Relaxed structures from a DFT study of Al(CH3CH(CH2)CH3)3F adsorbed on Al-terminated Al3Ti(110)

They can include metastable forms and reference structures, such as a clean host or a free molecule. Learned potentials proposed many of the starting structures, and made any amorphous part.

A slab (Al89C12FH27Ti24), relaxed in rev-vdW-DF2 with the first 64 atoms held:
153
Lattice="13.8447 0 0 -3.1364 13.4847 0 0 0 27.5" pbc="T T F"
Al 2.4 0.843 6
Al 9.322 0.843 6
Al 0.277 2.528 6
Al 7.2 2.528 6
Al 5.077 4.214 6
Al 11.999 4.214 6
Al 2.954 5.9 6
Al 9.877 5.9 6
Al 0.832 7.585 6
Al 7.754 7.585 6
Al -1.291 9.271 6
Al 5.631 9.271 6
Al 3.509 10.956 6
Al 10.431 10.956 6
Al 1.386 12.642 6
Al 8.309 12.642 6
Al 0 0 7.355
Ti 6.922 0 7.355
Al 4.8 1.686 7.355
Ti 11.722 1.686 7.355
Ti 2.677 3.371 7.355
Al 9.599 3.371 7.355
Al 0.554 5.057 7.355
Ti 7.477 5.057 7.355
Ti -1.568 6.742 7.355
Al 5.354 6.742 7.355
Ti 3.232 8.428 7.355
Al 10.154 8.428 7.355
Al 1.109 10.114 7.355
Ti 8.031 10.114 7.355
Ti -1.014 11.799 7.355
Al 5.909 11.799 7.355
Al 2.4 0.843 8.71
Al 9.322 0.843 8.71
Al 0.277 2.528 8.71
Al 7.2 2.528 8.71
Al 5.077 4.214 8.71
Al 11.999 4.214 8.71
Al 2.954 5.9 8.71
Al 9.877 5.9 8.71
Al 0.832 7.585 8.71
Al 7.754 7.585 8.71
Al -1.291 9.271 8.71
Al 5.631 9.271 8.71
Al 3.509 10.956 8.71
Al 10.431 10.956 8.71
Al 1.386 12.642 8.71
Al 8.309 12.642 8.71
Ti 0 0 10.066
Al 6.922 0 10.066
Ti 4.8 1.686 10.066
Al 11.722 1.686 10.066
Al 2.677 3.371 10.066
Ti 9.599 3.371 10.066
Ti 0.554 5.057 10.066
Al 7.477 5.057 10.066
Al -1.568 6.742 10.066
Ti 5.354 6.742 10.066
Al 3.232 8.428 10.066
Ti 10.154 8.428 10.066
Ti 1.109 10.114 10.066
Al 8.031 10.114 10.066
Al -1.014 11.799 10.066
Ti 5.909 11.799 10.066
Al 2.395 0.847 11.391
Al 9.321 0.842 11.416
Al 0.271 2.533 11.399
Al 7.197 2.524 11.412
Al 5.074 4.21 11.415
Al 11.996 4.219 11.415
Al 2.954 5.899 11.418
Al 9.875 5.9 11.417
Al 0.834 7.587 11.411
Al 7.755 7.583 11.416
Al -1.289 9.277 11.411
Al 5.637 9.268 11.415
Al 3.516 10.95 11.39
Al 10.434 10.958 11.419
Al 1.392 12.638 11.421
Al 8.31 12.643 11.417
Ti 11.715 1.692 12.777
Ti 2.663 3.372 12.77
Ti 7.47 5.047 12.784
Ti -1.566 6.754 12.782
Ti 3.238 8.423 12.777
Ti 8.04 10.113 12.782
Ti -1.007 11.813 12.755
Ti 3.79 13.466 12.769
Al 0 0.012 12.965
Al 4.772 1.642 12.998
Al 9.595 3.372 12.971
Al 0.55 5.069 12.964
Al 5.354 6.735 12.97
Al 10.158 8.434 12.976
Al 1.124 10.134 12.972
Al 5.928 11.8 12.959
Al 0.254 2.559 14.041
Al 3.552 10.941 14.019
Al 9.316 0.837 14.068
Al 2.359 0.864 14.085
Al 7.193 2.51 14.058
Al 5.065 4.203 14.062
Al 11.987 4.229 14.064
Al 2.951 5.892 14.07
Al 9.873 5.903 14.066
Al 0.835 7.589 14.058
Al 7.758 7.579 14.065
Al -1.282 9.297 14.059
Al 5.647 9.26 14.063
Al 10.447 10.968 14.069
Al 8.312 12.644 14.072
Al 1.401 12.612 14.196
H -1.249 13.388 15.948
F 1.383 12.572 16.022
H 3.053 1.332 16.125
H 0.335 9.994 16.317
H 0.609 2.029 16.417
C 2.301 0.683 16.636
H 5.37 1.72 16.61
H 3.648 13.069 16.942
C 1.176 1.514 17.239
H -0.015 7.704 17.271
H -1.525 8.651 17.313
H 10.471 13.334 17.289
H 6.651 2.709 17.351
C 0.284 9.878 17.423
H 2.219 8.857 17.5
H 8.074 0.584 17.646
C 5.759 2.099 17.573
H 2.413 3.276 17.585
H -1.465 11.138 17.623
Al 0.429 12.884 17.614
C -0.499 8.593 17.713
H 2.335 10.624 17.662
C 7.152 0.026 17.882
C 1.725 9.746 17.925
C 0.162 0.625 17.962
H 4.994 2.765 18.004
C -0.421 11.122 17.996
C 1.719 2.623 18.139
H 13.159 1.217 18.339
C 6.098 0.94 18.515
H 0.903 3.249 18.53
H 4.286 12.686 18.561
H 0.63 0.115 18.82
H -0.577 8.43 18.801
C 4.841 0.155 18.943
H 2.267 2.2 18.996
H 1.742 9.647 19.024
H -0.51 10.994 19.094
H 6.559 1.385 19.419
H 4.228 0.808 19.598
H 2.017 12.805 19.6

A slab (Al89C12FH27Ti24), relaxed in rev-vdW-DF2 with the first 64 atoms held:
153
Lattice="13.8447 0 0 -3.1364 13.4847 0 0 0 27.5" pbc="T T F"
Al 2.4 0.843 6
Al 9.322 0.843 6
Al 0.277 2.528 6
Al 7.2 2.528 6
Al 5.077 4.214 6
Al 11.999 4.214 6
Al 2.954 5.9 6
Al 9.877 5.9 6
Al 0.832 7.585 6
Al 7.754 7.585 6
Al -1.291 9.271 6
Al 5.631 9.271 6
Al 3.509 10.956 6
Al 10.431 10.956 6
Al 1.386 12.642 6
Al 8.309 12.642 6
Al 0 0 7.355
Ti 6.922 0 7.355
Al 4.8 1.686 7.355
Ti 11.722 1.686 7.355
Ti 2.677 3.371 7.355
Al 9.599 3.371 7.355
Al 0.554 5.057 7.355
Ti 7.477 5.057 7.355
Ti -1.568 6.742 7.355
Al 5.354 6.742 7.355
Ti 3.232 8.428 7.355
Al 10.154 8.428 7.355
Al 1.109 10.114 7.355
Ti 8.031 10.114 7.355
Ti -1.014 11.799 7.355
Al 5.909 11.799 7.355
Al 2.4 0.843 8.71
Al 9.322 0.843 8.71
Al 0.277 2.528 8.71
Al 7.2 2.528 8.71
Al 5.077 4.214 8.71
Al 11.999 4.214 8.71
Al 2.954 5.9 8.71
Al 9.877 5.9 8.71
Al 0.832 7.585 8.71
Al 7.754 7.585 8.71
Al -1.291 9.271 8.71
Al 5.631 9.271 8.71
Al 3.509 10.956 8.71
Al 10.431 10.956 8.71
Al 1.386 12.642 8.71
Al 8.309 12.642 8.71
Ti 0 0 10.066
Al 6.922 0 10.066
Ti 4.8 1.686 10.066
Al 11.722 1.686 10.066
Al 2.677 3.371 10.066
Ti 9.599 3.371 10.066
Ti 0.554 5.057 10.066
Al 7.477 5.057 10.066
Al -1.568 6.742 10.066
Ti 5.354 6.742 10.066
Al 3.232 8.428 10.066
Ti 10.154 8.428 10.066
Ti 1.109 10.114 10.066
Al 8.031 10.114 10.066
Al -1.014 11.799 10.066
Ti 5.909 11.799 10.066
Al 2.403 0.847 11.418
Al 9.33 0.838 11.39
Al 0.278 2.529 11.417
Al 7.205 2.525 11.422
Al 5.071 4.215 11.392
Al 11.997 4.212 11.415
Al 2.947 5.905 11.4
Al 9.872 5.896 11.412
Al 0.826 7.588 11.415
Al 7.752 7.582 11.415
Al -1.292 9.273 11.417
Al 5.631 9.27 11.419
Al 3.51 10.957 11.41
Al 10.434 10.956 11.416
Al 1.389 12.647 11.409
Al 8.313 12.637 11.415
Ti 6.94 0 12.77
Ti 11.728 1.681 12.777
Ti 2.672 3.385 12.764
Ti 7.464 5.049 12.759
Ti 12.267 6.74 12.784
Ti 3.224 8.433 12.777
Ti 8.034 10.108 12.781
Ti -1.007 11.808 12.783
Al 0.008 0.003 12.97
Al 4.838 1.728 12.992
Al 9.583 3.354 12.974
Al 0.542 5.059 12.964
Al 5.344 6.744 12.975
Al 10.151 8.426 12.976
Al 1.107 10.118 12.973
Al 5.913 11.782 12.961
Al 9.345 0.805 14.02
Al 2.92 5.913 14.042
Al 2.411 0.861 14.067
Al 0.284 2.535 14.069
Al 11.994 4.211 14.067
Al 5.052 4.255 14.088
Al 9.855 5.888 14.058
Al 0.817 7.593 14.064
Al 7.748 7.573 14.06
Al -1.295 9.275 14.067
Al 5.632 9.269 14.073
Al 3.512 10.958 14.056
Al 10.438 10.956 14.065
Al 8.322 12.631 14.063
Al 1.397 12.654 14.053
Al 7.234 2.529 14.197
F 7.282 2.559 16.02
H 4.657 3.312 15.971
H 5.753 4.793 16.141
H 6.338 0.025 16.307
H 3.267 5.344 16.459
H 9.462 3.476 16.749
C 5.042 4.108 16.66
H 7.878 5.515 16.822
H 2.944 11.188 17.184
C 3.878 4.874 17.276
H 1.402 12.081 17.288
H 2.566 3.132 17.367
H 5.137 12.399 17.42
C 3.172 13.363 17.407
H 10.743 4.448 17.514
H 8.341 0.68 17.633
Al 6.358 2.872 17.631
H 9.167 6.483 17.574
H 5.015 6.712 17.587
H 4.519 1.064 17.688
C 9.872 3.804 17.719
C 2.437 12.044 17.666
C 8.333 5.794 17.789
C 4.625 13.261 17.881
C 5.574 1.083 18.028
C 2.935 3.934 18.027
H 10.233 2.908 18.249
C 4.372 6.023 18.156
H 2.064 4.479 18.422
H 7.577 6.349 18.367
C 8.815 4.551 18.541
H 3.526 6.601 18.559
H 2.387 11.835 18.748
H 3.451 3.457 18.876
C 7.646 3.631 18.946
H 4.959 5.64 19.006
H 4.668 13.129 18.976
H 5.523 0.936 19.126
H 8.055 2.767 19.506
H 9.318 4.905 19.463
H 7.02 4.168 19.689

A slab (Al89C12FH27Ti24), relaxed in rev-vdW-DF2 with the first 64 atoms held:
153
Lattice="13.8447 0 0 -3.1364 13.4847 0 0 0 27.5" pbc="T T F"
Al 2.4 0.843 6
Al 9.322 0.843 6
Al 0.277 2.528 6
Al 7.2 2.528 6
Al 5.077 4.214 6
Al 11.999 4.214 6
Al 2.954 5.9 6
Al 9.877 5.9 6
Al 0.832 7.585 6
Al 7.754 7.585 6
Al -1.291 9.271 6
Al 5.631 9.271 6
Al 3.509 10.956 6
Al 10.431 10.956 6
Al 1.386 12.642 6
Al 8.309 12.642 6
Al 0 0 7.355
Ti 6.922 0 7.355
Al 4.8 1.686 7.355
Ti 11.722 1.686 7.355
Ti 2.677 3.371 7.355
Al 9.599 3.371 7.355
Al 0.554 5.057 7.355
Ti 7.477 5.057 7.355
Ti -1.568 6.742 7.355
Al 5.354 6.742 7.355
Ti 3.232 8.428 7.355
Al 10.154 8.428 7.355
Al 1.109 10.114 7.355
Ti 8.031 10.114 7.355
Ti -1.014 11.799 7.355
Al 5.909 11.799 7.355
Al 2.4 0.843 8.71
Al 9.322 0.843 8.71
Al 0.277 2.528 8.71
Al 7.2 2.528 8.71
Al 5.077 4.214 8.71
Al 11.999 4.214 8.71
Al 2.954 5.9 8.71
Al 9.877 5.9 8.71
Al 0.832 7.585 8.71
Al 7.754 7.585 8.71
Al -1.291 9.271 8.71
Al 5.631 9.271 8.71
Al 3.509 10.956 8.71
Al 10.431 10.956 8.71
Al 1.386 12.642 8.71
Al 8.309 12.642 8.71
Ti 0 0 10.066
Al 6.922 0 10.066
Ti 4.8 1.686 10.066
Al 11.722 1.686 10.066
Al 2.677 3.371 10.066
Ti 9.599 3.371 10.066
Ti 0.554 5.057 10.066
Al 7.477 5.057 10.066
Al -1.568 6.742 10.066
Ti 5.354 6.742 10.066
Al 3.232 8.428 10.066
Ti 10.154 8.428 10.066
Ti 1.109 10.114 10.066
Al 8.031 10.114 10.066
Al -1.014 11.799 10.066
Ti 5.909 11.799 10.066
Al 2.397 0.841 11.415
Al 9.316 0.844 11.392
Al 0.273 2.525 11.411
Al 7.193 2.534 11.399
Al 5.071 4.217 11.415
Al 11.997 4.211 11.414
Al 2.953 5.902 11.417
Al 9.876 5.899 11.419
Al 0.834 7.585 11.416
Al 7.755 7.586 11.41
Al -1.287 9.266 11.415
Al 5.635 9.275 11.41
Al 3.512 10.961 11.418
Al 10.439 10.951 11.39
Al 1.386 12.643 11.417
Al 8.314 12.639 11.422
Ti 6.917 0.014 12.764
Ti 11.709 1.679 12.758
Ti 2.667 3.369 12.783
Ti 7.469 5.062 12.777
Ti -1.565 6.737 12.78
Ti 3.238 8.437 12.783
Ti 8.049 10.114 12.77
Ti -1.008 11.795 12.777
Al 4.787 1.688 12.964
Al 9.589 3.373 12.975
Al 0.552 5.055 12.976
Al 5.353 6.747 12.973
Al 10.158 8.412 12.961
Al 1.117 10.117 12.971
Al 5.947 11.842 12.992
Al 10.692 13.468 12.974
Al 7.164 2.543 14.041
Al 10.454 10.919 14.021
Al 2.395 0.84 14.066
Al 9.297 0.885 14.086
Al 0.256 2.517 14.056
Al 5.062 4.223 14.064
Al 11.993 4.203 14.059
Al 2.951 5.905 14.067
Al 9.877 5.898 14.073
Al 0.838 7.585 14.065
Al 7.757 7.588 14.057
Al -1.277 9.26 14.063
Al 5.643 9.284 14.053
Al 3.52 10.975 14.067
Al 1.393 12.649 14.069
Al 8.342 12.642 14.196
F 8.388 12.672 16.019
H 5.762 13.437 15.974
H 10.007 1.426 16.129
H 7.44 10.14 16.316
H 7.525 1.996 16.45
C 9.293 0.75 16.656
H 13.723 0.051 16.756
H 12.16 2.113 16.782
H 7.171 7.823 17.202
C 8.137 1.531 17.269
H 5.632 8.723 17.296
H 9.367 9.025 17.44
C 7.407 9.998 17.417
H 3.677 13.284 17.385
H 1.165 1.028 17.504
H -0.385 3.078 17.518
H 9.287 3.365 17.552
H 9.442 10.791 17.644
Al 7.468 12.996 17.63
C 0.287 0.397 17.72
C 12.615 2.405 17.745
C 6.666 8.683 17.679
H 5.622 11.195 17.688
C 8.858 9.891 17.895
C 7.19 0.606 18.034
C 6.676 11.209 18.031
C 8.643 2.686 18.134
H 11.865 2.981 18.308
H -2.498 12.994 18.27
H 6.324 1.161 18.426
C 13.079 1.171 18.521
H 7.803 3.273 18.535
H 6.61 8.479 18.761
H 7.707 0.134 18.887
C 11.898 0.273 18.938
H 9.233 2.309 18.984
H 8.897 9.765 18.991
H 6.623 11.066 19.13
H -0.262 1.537 19.439
H 9.157 12.897 19.513
H 11.276 0.829 19.67

A slab (Al89C12FH27Ti24), relaxed in rev-vdW-DF2 with the first 64 atoms held:
153
Lattice="13.8447 0 0 -3.1364 13.4847 0 0 0 27.5" pbc="T T F"
Al 2.4 0.843 6
Al 9.322 0.843 6
Al 0.277 2.528 6
Al 7.2 2.528 6
Al 5.077 4.214 6
Al 11.999 4.214 6
Al 2.954 5.9 6
Al 9.877 5.9 6
Al 0.832 7.585 6
Al 7.754 7.585 6
Al -1.291 9.271 6
Al 5.631 9.271 6
Al 3.509 10.956 6
Al 10.431 10.956 6
Al 1.386 12.642 6
Al 8.309 12.642 6
Al 0 0 7.355
Ti 6.922 0 7.355
Al 4.8 1.686 7.355
Ti 11.722 1.686 7.355
Ti 2.677 3.371 7.355
Al 9.599 3.371 7.355
Al 0.554 5.057 7.355
Ti 7.477 5.057 7.355
Ti -1.568 6.742 7.355
Al 5.354 6.742 7.355
Ti 3.232 8.428 7.355
Al 10.154 8.428 7.355
Al 1.109 10.114 7.355
Ti 8.031 10.114 7.355
Ti -1.014 11.799 7.355
Al 5.909 11.799 7.355
Al 2.4 0.843 8.71
Al 9.322 0.843 8.71
Al 0.277 2.528 8.71
Al 7.2 2.528 8.71
Al 5.077 4.214 8.71
Al 11.999 4.214 8.71
Al 2.954 5.9 8.71
Al 9.877 5.9 8.71
Al 0.832 7.585 8.71
Al 7.754 7.585 8.71
Al -1.291 9.271 8.71
Al 5.631 9.271 8.71
Al 3.509 10.956 8.71
Al 10.431 10.956 8.71
Al 1.386 12.642 8.71
Al 8.309 12.642 8.71
Ti 0 0 10.066
Al 6.922 0 10.066
Ti 4.8 1.686 10.066
Al 11.722 1.686 10.066
Al 2.677 3.371 10.066
Ti 9.599 3.371 10.066
Ti 0.554 5.057 10.066
Al 7.477 5.057 10.066
Al -1.568 6.742 10.066
Ti 5.354 6.742 10.066
Al 3.232 8.428 10.066
Ti 10.154 8.428 10.066
Ti 1.109 10.114 10.066
Al 8.031 10.114 10.066
Al -1.014 11.799 10.066
Ti 5.909 11.799 10.066
Al 2.397 0.838 11.415
Al 9.316 0.847 11.39
Al 0.274 2.525 11.416
Al 7.196 2.532 11.416
Al 5.075 4.214 11.417
Al 11.999 4.213 11.418
Al 2.956 5.897 11.416
Al 9.877 5.903 11.414
Al 0.837 7.582 11.415
Al 7.755 7.59 11.417
Al -1.286 9.264 11.384
Al 5.634 9.272 11.421
Al 3.51 10.956 11.418
Al 10.432 10.954 11.425
Al 1.385 12.641 11.416
Al 8.305 12.646 11.392
Ti 6.916 0.005 12.777
Ti 11.71 1.686 12.767
Ti 2.671 3.36 12.786
Ti 7.479 5.067 12.784
Ti -1.563 6.737 12.775
Ti 3.239 8.425 12.781
Ti 8.034 10.133 12.768
Ti -1.008 11.781 12.762
Al 4.794 1.682 12.975
Al 9.597 3.381 12.97
Al 0.555 5.048 12.972
Al 5.358 6.747 12.974
Al 10.167 8.451 12.979
Al 1.13 10.114 12.958
Al 5.899 11.803 12.972
Al 10.686 13.451 12.987
Al 9.303 0.862 14.027
Al -1.247 9.256 14.011
Al 2.39 0.818 14.067
Al 0.266 2.517 14.066
Al 7.19 2.538 14.062
Al 5.074 4.215 14.067
Al 11.997 4.208 14.071
Al 2.958 5.892 14.066
Al 9.879 5.904 14.065
Al 0.846 7.573 14.062
Al 7.762 7.609 14.07
Al 5.643 9.28 14.073
Al 3.51 10.957 14.073
Al 1.379 12.634 14.068
Al 8.263 12.654 14.072
Al 10.439 10.948 14.186
F 10.539 10.923 15.977
H 8.839 13.224 16.309
H 9.642 8.465 16.412
H 7.638 11.873 16.409
H -1.883 13.107 16.565
H 8.955 0.359 16.764
H 10.276 1.573 16.755
C 8.328 12.515 17.008
H 11.754 7.333 17.119
H 0.983 2.012 17.245
H 9.547 6.129 17.289
H 3.232 0.911 17.365
C 9.714 0.868 17.39
H -1.977 9.093 17.376
H 13.327 1.099 17.548
C 9.824 8.299 17.496
C -1.827 13.368 17.646
H 8.055 7.025 17.684
C 11.339 8.179 17.692
Al 9.813 11.311 17.669
C 0.54 1.194 17.839
H 0.237 12.664 17.777
C 9.141 6.978 17.868
C 2.793 0.096 17.969
C 7.509 13.318 18.03
H 9.168 1.457 18.145
H 8.134 9.45 18.206
C 9.238 9.495 18.275
H 6.001 11.777 18.334
C -2.446 12.216 18.467
H -1.691 11.414 18.583
H 11.359 0.39 18.669
H 11.575 8.013 18.756
H 0.567 1.502 18.898
H 9.289 6.755 18.938
C 6.71 12.374 18.934
H 2.922 0.358 19.032
H 9.466 9.352 19.35
H 7.364 11.67 19.47
H -2.636 12.574 19.498
H 6.129 12.934 19.682
